Relaxed surfaces of YLa3O6 (Ia-3)

Miller indices refer to the conventional cell with roughly a = 11.2 Å. A slab's termination, or an adsorbate's site, needn't be the most stable one. Unless it was free, the lattice is the bulk crystal's, which may come from another functional.

A (111) slab (36 La, 72 O and 12 Y atoms), relaxed in r2SCAN:
120
Lattice="15.8277 0 0 7.9138 13.7072 0 0 0 24.2392" pbc="T T F"
O 6.09 3.543 7.967
O 9.715 3.502 7.967
O 7.937 6.662 7.967
O 8.08 0.024 8.278
O 3.894 6.698 8.278
O 11.767 6.985 8.278
O 16.053 6.785 8.413
O 13.677 10.12 8.413
O 17.753 10.51 8.413
O 17.841 3.766 8.47
O 10.169 10.081 8.47
O 19.474 13.568 8.47
La 13.879 7.742 8.713
La 18.011 8.149 8.713
La 15.593 11.524 8.713
La 6.223 1.377 8.771
Y 7.914 4.569 8.773
La 11.524 4.701 8.771
La 5.994 7.629 8.771
La 9.857 1.402 8.992
La 4.199 4.47 8.992
La 9.685 7.835 8.992
La 13.49 0.943 9.143
La 1.985 1.553 9.143
Y 15.91 4.641 9.075
La 8.266 11.211 9.143
Y 11.892 11.315 9.075
Y 19.681 11.458 9.075
O 15.512 2.297 9.351
O 21.91 12.285 9.351
O 10.061 12.832 9.351
O 13.799 5.343 9.592
O 20.129 9.279 9.592
O 13.555 12.792 9.592
O 4.19 2.064 9.842
O 11.946 2.597 9.842
O 7.606 9.047 9.842
O 7.82 2.503 10.039
O 9.751 5.521 10.039
O 6.171 5.684 10.039
O 14.018 8.138 11.04
O 17.598 8.071 11.04
O 15.866 11.205 11.04
O 16.145 4.641 11.239
O 11.774 11.112 11.239
O 19.564 11.661 11.239
O 10.111 0.944 11.483
O 13.644 0.9 11.468
O 1.872 1.441 11.468
O 3.676 4.479 11.483
O 9.955 8.284 11.483
O 8.226 11.365 11.468
La 15.507 2.393 11.925
La 14.089 5.825 11.917
La 19.566 9.289 11.917
La 21.83 12.233 11.925
La 13.828 12.3 11.917
La 10.147 12.789 11.925
Y 3.957 2.285 12.12
Y 11.871 2.285 12.12
Y 7.914 9.138 12.12
Y 15.828 9.138 12.12
La 8.235 2.176 12.314
La 5.681 5.488 12.314
La 9.826 6.044 12.314
La 17.828 5.976 12.322
La 12.089 8.987 12.322
La 17.566 12.451 12.322
O 4.238 0.09 12.756
O 6.042 3.128 12.771
O 13.631 3.625 12.756
O 10.098 3.669 12.771
O 7.601 6.911 12.771
O 5.873 9.992 12.756
O 12.091 6.615 13
O 19.881 7.164 13
O 15.511 13.636 13
O 15.789 7.071 13.2
O 17.637 10.138 13.2
O 14.057 10.205 13.2
O 15.922 2.066 14.2
O 9.656 12.592 14.2
O 21.905 12.755 14.2
O 11.796 1.972 14.397
O 3.724 2.505 14.397
O 8.222 9.23 14.397
O 18.101 5.484 14.647
O 11.527 8.997 14.647
O 17.856 12.934 14.647
O 8.23 2.272 14.888
O 5.767 5.444 14.888
O 9.745 5.991 14.888
La 5.929 3.016 15.096
La 10.251 3.626 15.096
La 7.561 7.065 15.096
La 3.714 0.099 15.247
La 13.885 3.167 15.247
Y 11.975 6.818 15.165
Y 19.763 6.961 15.165
La 6.142 10.441 15.247
Y 15.745 13.635 15.165
Y 0 0 15.466
La 17.518 3.192 15.468
La 16.062 6.753 15.526
La 13.644 10.128 15.526
La 17.776 10.534 15.526
La 9.833 10.647 15.468
La 20.131 13.575 15.468
O 5.901 0.803 15.77
O 12.182 4.709 15.77
O 13.903 7.767 15.826
O 5.659 8.195 15.77
O 17.978 8.157 15.826
O 15.603 11.491 15.826
O 15.662 4.545 15.961
O 19.888 11.291 15.961
O 11.933 11.578 15.961
O 1.824 1.027 16.273
O 14.027 1.067 16.273
O 7.891 11.614 16.273

A (111) slab with OH added as an adsorbate (1 H, 36 La, 73 O and 12 Y atoms, net moment 0.8 μB), relaxed in r2SCAN with the first 62 atoms held:
122
Lattice="15.8277 0 0 7.9138 13.7072 0 0 0 24.2392" pbc="T T F"
O 6.09 3.543 6.717
O 9.715 3.502 6.717
O 7.937 6.662 6.717
O 8.08 0.024 7.028
O 3.894 6.698 7.028
O 11.767 6.985 7.028
O 17.841 3.766 7.22
O 16.053 6.785 7.163
O 10.169 10.081 7.22
O 13.677 10.12 7.163
O 17.753 10.51 7.163
O 19.474 13.568 7.22
La 6.223 1.377 7.521
Y 7.914 4.569 7.523
La 11.524 4.701 7.521
La 5.994 7.629 7.521
La 13.879 7.742 7.463
La 18.011 8.149 7.463
La 15.593 11.524 7.463
La 9.857 1.402 7.742
La 4.199 4.47 7.742
La 9.685 7.835 7.742
Y 15.91 4.641 7.825
Y 11.892 11.315 7.825
Y 19.681 11.458 7.825
La 13.49 0.943 7.893
La 1.985 1.553 7.893
La 8.266 11.211 7.893
O 15.512 2.297 8.101
O 21.91 12.285 8.101
O 10.061 12.832 8.101
O 13.799 5.343 8.342
O 20.129 9.279 8.342
O 13.555 12.792 8.342
O 4.19 2.064 8.592
O 11.946 2.597 8.592
O 7.606 9.047 8.592
O 7.82 2.503 8.789
O 9.751 5.521 8.789
O 6.171 5.684 8.789
O 14.018 8.138 9.79
O 17.598 8.071 9.79
O 15.866 11.205 9.79
O 16.145 4.641 9.989
O 11.774 11.112 9.989
O 19.564 11.661 9.989
O 10.111 0.944 10.233
O 13.644 0.9 10.218
O 1.872 1.441 10.218
O 3.676 4.479 10.233
O 9.955 8.284 10.233
O 8.226 11.365 10.218
La 15.507 2.393 10.675
La 14.089 5.825 10.667
La 19.566 9.289 10.667
La 21.83 12.233 10.675
La 13.828 12.3 10.667
La 10.147 12.789 10.675
Y 3.957 2.285 10.87
Y 11.871 2.285 10.87
Y 7.914 9.138 10.87
Y 15.828 9.138 10.87
La 17.839 5.985 11.04
La 8.196 2.195 11.089
La 5.689 5.5 11.062
La 9.824 6.04 11.059
La 12.087 8.986 11.07
La 17.564 12.465 11.079
O 4.237 0.074 11.498
O 13.623 3.629 11.503
O 10.088 3.663 11.531
O 7.635 6.94 11.496
O 5.868 9.992 11.505
O 6.017 3.118 11.551
O 12.087 6.622 11.745
O 19.881 7.128 11.793
O 15.512 13.644 11.755
O 15.756 7.102 11.942
O 17.631 10.14 11.957
O 14.05 10.208 11.954
O 9.645 12.602 12.949
O 15.901 2.073 12.964
O 21.879 12.739 12.952
O 11.801 1.958 13.147
O 3.68 2.487 13.11
O 8.214 9.257 13.143
O 17.971 5.489 13.281
O 11.517 8.997 13.406
O 17.848 12.927 13.414
O 5.936 5.456 13.482
O 9.763 5.992 13.643
O 8.227 2.277 13.676
La 10.245 3.611 13.849
La 7.581 7.067 13.831
La 5.807 3.098 13.929
Y 11.955 6.809 13.906
Y 15.731 13.685 13.919
La 3.702 0.117 13.98
La 13.917 3.159 13.987
Y 3.962 6.705 14.029
La 6.116 10.402 13.989
Y 15.833 0.035 14.192
La 9.812 10.661 14.215
La 20.126 13.568 14.215
La 17.632 3.289 14.33
La 16.071 6.752 14.255
La 13.637 10.129 14.276
La 17.767 10.506 14.272
O 5.877 0.814 14.509
O 12.196 4.708 14.501
O 5.629 8.128 14.528
O 13.896 7.778 14.568
O 17.991 8.097 14.589
O 15.602 11.483 14.567
O 15.666 4.573 14.737
O 19.86 11.264 14.695
O 11.934 11.573 14.688
O 1.826 1.035 15.02
O 14.013 1.057 15.028
O 7.872 11.606 15.004
O 3.903 4.611 15.365
H 4.027 4.655 16.318

A (111) slab with OH added as an adsorbate (1 H, 36 La, 73 O and 12 Y atoms, net moment 0.8 μB), relaxed in r2SCAN with the first 62 atoms held:
122
Lattice="15.8277 0 0 7.9138 13.7072 0 0 0 24.2392" pbc="T T F"
O 6.09 3.543 6.717
O 9.715 3.502 6.717
O 7.937 6.662 6.717
O 8.08 0.024 7.028
O 3.894 6.698 7.028
O 11.767 6.985 7.028
O 17.841 3.766 7.22
O 16.053 6.785 7.163
O 10.169 10.081 7.22
O 13.677 10.12 7.163
O 17.753 10.51 7.163
O 19.474 13.568 7.22
La 6.223 1.377 7.521
Y 7.914 4.569 7.523
La 11.524 4.701 7.521
La 5.994 7.629 7.521
La 13.879 7.742 7.463
La 18.011 8.149 7.463
La 15.593 11.524 7.463
La 9.857 1.402 7.742
La 4.199 4.47 7.742
La 9.685 7.835 7.742
Y 15.91 4.641 7.825
Y 11.892 11.315 7.825
Y 19.681 11.458 7.825
La 13.49 0.943 7.893
La 1.985 1.553 7.893
La 8.266 11.211 7.893
O 15.512 2.297 8.101
O 21.91 12.285 8.101
O 10.061 12.832 8.101
O 13.799 5.343 8.342
O 20.129 9.279 8.342
O 13.555 12.792 8.342
O 4.19 2.064 8.592
O 11.946 2.597 8.592
O 7.606 9.047 8.592
O 7.82 2.503 8.789
O 9.751 5.521 8.789
O 6.171 5.684 8.789
O 14.018 8.138 9.79
O 17.598 8.071 9.79
O 15.866 11.205 9.79
O 16.145 4.641 9.989
O 11.774 11.112 9.989
O 19.564 11.661 9.989
O 10.111 0.944 10.233
O 13.644 0.9 10.218
O 1.872 1.441 10.218
O 3.676 4.479 10.233
O 9.955 8.284 10.233
O 8.226 11.365 10.218
La 15.507 2.393 10.675
La 14.089 5.825 10.667
La 19.566 9.289 10.667
La 21.83 12.233 10.675
La 13.828 12.3 10.667
La 10.147 12.789 10.675
Y 3.957 2.285 10.87
Y 11.871 2.285 10.87
Y 7.914 9.138 10.87
Y 15.828 9.138 10.87
La 8.236 2.175 11.069
La 5.679 5.488 11.069
La 9.827 6.045 11.069
La 17.827 5.978 11.064
La 12.091 8.987 11.064
La 17.565 12.449 11.064
O 4.24 0.096 11.502
O 13.625 3.624 11.502
O 5.877 9.988 11.502
O 6.063 3.146 11.553
O 10.073 3.678 11.551
O 7.606 6.884 11.552
O 12.127 6.635 11.729
O 19.847 7.185 11.729
O 15.51 13.595 11.729
O 15.787 7.079 11.952
O 17.632 10.133 11.952
O 14.065 10.203 11.952
O 15.903 2.058 12.945
O 9.659 12.613 12.945
O 21.922 12.744 12.945
O 11.789 1.955 13.158
O 3.712 2.521 13.156
O 8.241 9.232 13.157
O 18.073 5.504 13.4
O 11.559 9.011 13.4
O 17.853 12.899 13.399
O 8.27 2.147 13.525
O 5.638 5.472 13.525
O 9.835 6.088 13.524
La 6.069 3.092 13.921
La 10.116 3.709 13.921
Y 11.964 6.813 13.885
La 7.558 6.906 13.921
Y 19.774 6.954 13.886
Y 15.747 13.648 13.886
La 3.738 0.152 13.981
La 13.828 3.161 13.982
La 6.176 10.395 13.982
Y 0 0 14.202
La 17.518 3.195 14.189
La 9.836 10.646 14.189
La 20.13 13.573 14.19
La 16.065 6.756 14.276
La 13.647 10.124 14.276
La 17.772 10.534 14.276
O 5.923 0.833 14.531
O 12.145 4.713 14.531
O 5.674 8.162 14.531
O 13.922 7.785 14.581
O 17.955 8.164 14.581
O 15.609 11.466 14.582
O 15.635 4.561 14.665
O 19.889 11.261 14.666
O 11.96 11.594 14.665
O 1.822 1.045 15.014
O 14.013 1.055 15.015
O 7.908 11.607 15.015
O 7.917 4.572 15.189
H 7.907 4.565 16.15

A (111) slab with OH added as an adsorbate (1 H, 36 La, 73 O and 12 Y atoms, net moment 1 μB), relaxed in HSE06+D4 with the first 62 atoms held:
122
Lattice="15.8277 0 0 7.9138 13.7072 0 0 0 24.2392" pbc="T T F"
O 6.09 3.543 6.717
O 9.715 3.502 6.717
O 7.937 6.662 6.717
O 8.08 0.024 7.028
O 3.894 6.698 7.028
O 11.767 6.985 7.028
O 17.841 3.766 7.22
O 16.053 6.785 7.163
O 10.169 10.081 7.22
O 13.677 10.12 7.163
O 17.753 10.51 7.163
O 19.474 13.568 7.22
La 6.223 1.377 7.521
Y 7.914 4.569 7.523
La 11.524 4.701 7.521
La 5.994 7.629 7.521
La 13.879 7.742 7.463
La 18.011 8.149 7.463
La 15.593 11.524 7.463
La 9.857 1.402 7.742
La 4.199 4.47 7.742
La 9.685 7.835 7.742
Y 15.91 4.641 7.825
Y 11.892 11.315 7.825
Y 19.681 11.458 7.825
La 13.49 0.943 7.893
La 1.985 1.553 7.893
La 8.266 11.211 7.893
O 15.512 2.297 8.101
O 21.91 12.285 8.101
O 10.061 12.832 8.101
O 13.799 5.343 8.342
O 20.129 9.279 8.342
O 13.555 12.792 8.342
O 4.19 2.064 8.592
O 11.946 2.597 8.592
O 7.606 9.047 8.592
O 7.82 2.503 8.789
O 9.751 5.521 8.789
O 6.171 5.684 8.789
O 14.018 8.138 9.79
O 17.598 8.071 9.79
O 15.866 11.205 9.79
O 16.145 4.641 9.989
O 11.774 11.112 9.989
O 19.564 11.661 9.989
O 10.111 0.944 10.233
O 13.644 0.9 10.218
O 1.872 1.441 10.218
O 3.676 4.479 10.233
O 9.955 8.284 10.233
O 8.226 11.365 10.218
La 15.507 2.393 10.675
La 14.089 5.825 10.667
La 19.566 9.289 10.667
La 21.83 12.233 10.675
La 13.828 12.3 10.667
La 10.147 12.789 10.675
Y 3.957 2.285 10.87
Y 11.871 2.285 10.87
Y 7.914 9.138 10.87
Y 15.828 9.138 10.87
La 8.227 2.199 11.017
La 5.672 5.491 11.029
La 17.83 5.976 11.033
La 12.071 8.963 11.008
La 17.541 12.458 11.03
La 9.818 6.005 11.061
O 4.244 0.075 11.5
O 5.998 3.151 11.466
O 13.651 3.632 11.494
O 10.119 3.655 11.52
O 7.608 6.901 11.502
O 5.875 9.985 11.488
O 12.072 6.604 11.698
O 19.876 7.158 11.704
O 15.545 13.689 11.757
O 15.785 7.067 11.926
O 17.636 10.091 11.938
O 14.068 10.201 11.95
O 15.906 2.033 12.92
O 9.68 12.585 12.919
O 21.894 12.732 12.934
O 11.821 1.922 13.07
O 3.712 2.478 13.113
O 8.235 9.229 13.118
O 18.097 5.472 13.34
O 11.56 8.99 13.341
O 17.802 12.748 13.304
O 8.127 2.441 13.435
O 5.751 5.461 13.597
O 9.739 5.981 13.629
La 5.892 3.056 13.773
La 7.56 7.059 13.796
La 13.879 3.137 13.944
La 10.254 3.501 13.872
Y 11.937 6.744 13.856
Y 19.776 6.943 13.856
La 6.159 10.459 13.937
La 3.768 0.094 13.964
Y 8.048 0.248 13.966
La 17.508 3.154 14.145
La 16.069 6.711 14.212
La 13.536 10.012 14.184
La 17.897 10.466 14.216
La 9.821 10.665 14.154
Y 23.708 13.694 14.166
La 20.02 13.623 14.259
O 12.182 4.667 14.439
O 5.647 8.205 14.427
O 5.982 0.843 14.488
O 13.876 7.725 14.517
O 17.986 8.131 14.533
O 15.664 4.522 14.622
O 15.653 11.62 14.638
O 19.89 11.262 14.66
O 11.946 11.546 14.655
O 1.846 1.008 14.941
O 13.995 1.044 14.967
O 7.911 11.609 14.97
O 9.902 1.145 15.299
H 9.821 1.221 16.251

A (111) slab (36 La, 72 O and 12 Y atoms), relaxed in HSE06+D4 with the first 62 atoms held:
120
Lattice="15.8277 0 0 7.9138 13.7072 0 0 0 24.2392" pbc="T T F"
O 6.09 3.543 6.717
O 9.715 3.502 6.717
O 7.937 6.662 6.717
O 8.08 0.024 7.028
O 3.894 6.698 7.028
O 11.767 6.985 7.028
O 17.841 3.766 7.22
O 16.053 6.785 7.163
O 10.169 10.081 7.22
O 13.677 10.12 7.163
O 17.753 10.51 7.163
O 19.474 13.568 7.22
La 6.223 1.377 7.521
Y 7.914 4.569 7.523
La 11.524 4.701 7.521
La 5.994 7.629 7.521
La 13.879 7.742 7.463
La 18.011 8.149 7.463
La 15.593 11.524 7.463
La 9.857 1.402 7.742
La 4.199 4.47 7.742
La 9.685 7.835 7.742
Y 15.91 4.641 7.825
Y 11.892 11.315 7.825
Y 19.681 11.458 7.825
La 13.49 0.943 7.893
La 1.985 1.553 7.893
La 8.266 11.211 7.893
O 15.512 2.297 8.101
O 21.91 12.285 8.101
O 10.061 12.832 8.101
O 13.799 5.343 8.342
O 20.129 9.279 8.342
O 13.555 12.792 8.342
O 4.19 2.064 8.592
O 11.946 2.597 8.592
O 7.606 9.047 8.592
O 7.82 2.503 8.789
O 9.751 5.521 8.789
O 6.171 5.684 8.789
O 14.018 8.138 9.79
O 17.598 8.071 9.79
O 15.866 11.205 9.79
O 16.145 4.641 9.989
O 11.774 11.112 9.989
O 19.564 11.661 9.989
O 10.111 0.944 10.233
O 13.644 0.9 10.218
O 1.872 1.441 10.218
O 3.676 4.479 10.233
O 9.955 8.284 10.233
O 8.226 11.365 10.218
La 15.507 2.393 10.675
La 14.089 5.825 10.667
La 19.566 9.289 10.667
La 21.83 12.233 10.675
La 13.828 12.3 10.667
La 10.147 12.789 10.675
Y 3.957 2.285 10.87
Y 11.871 2.285 10.87
Y 7.914 9.138 10.87
Y 15.828 9.138 10.87
La 8.243 2.174 11.041
La 5.675 5.481 11.041
La 17.83 5.979 11.035
La 9.824 6.052 11.041
La 12.091 8.984 11.035
La 17.563 12.452 11.035
O 4.236 0.087 11.491
O 6.045 3.127 11.492
O 13.635 3.625 11.491
O 10.097 3.672 11.492
O 7.599 6.908 11.492
O 5.871 9.996 11.491
O 12.087 6.614 11.703
O 19.884 7.161 11.703
O 15.512 13.639 11.703
O 15.791 7.068 11.915
O 17.638 10.141 11.915
O 14.053 10.205 11.915
O 15.913 2.058 12.916
O 9.654 12.604 12.916
O 21.916 12.752 12.916
O 11.792 1.976 13.114
O 3.729 2.507 13.114
O 8.22 9.224 13.114
O 18.104 5.486 13.338
O 11.527 8.993 13.338
O 17.852 12.935 13.338
O 8.232 2.281 13.59
O 5.773 5.437 13.59
O 9.736 5.989 13.59
La 5.939 3.01 13.791
La 10.252 3.638 13.791
La 7.551 7.059 13.791
Y 11.979 6.821 13.857
Y 19.759 6.964 13.857
Y 15.745 13.63 13.857
La 3.717 0.106 13.955
La 13.878 3.166 13.955
La 6.147 10.435 13.955
La 17.51 3.189 14.141
La 9.834 10.655 14.141
La 20.138 13.57 14.141
Y 0 0 14.18
La 16.066 6.75 14.212
La 13.64 10.126 14.212
La 17.777 10.539 14.212
O 5.905 0.799 14.448
O 12.183 4.714 14.448
O 5.653 8.194 14.448
O 13.907 7.769 14.495
O 17.974 8.16 14.495
O 15.602 11.486 14.495
O 15.663 4.542 14.617
O 19.89 11.293 14.617
O 11.93 11.579 14.617
O 1.822 1.041 14.96
O 14.015 1.058 14.96
O 7.904 11.608 14.96
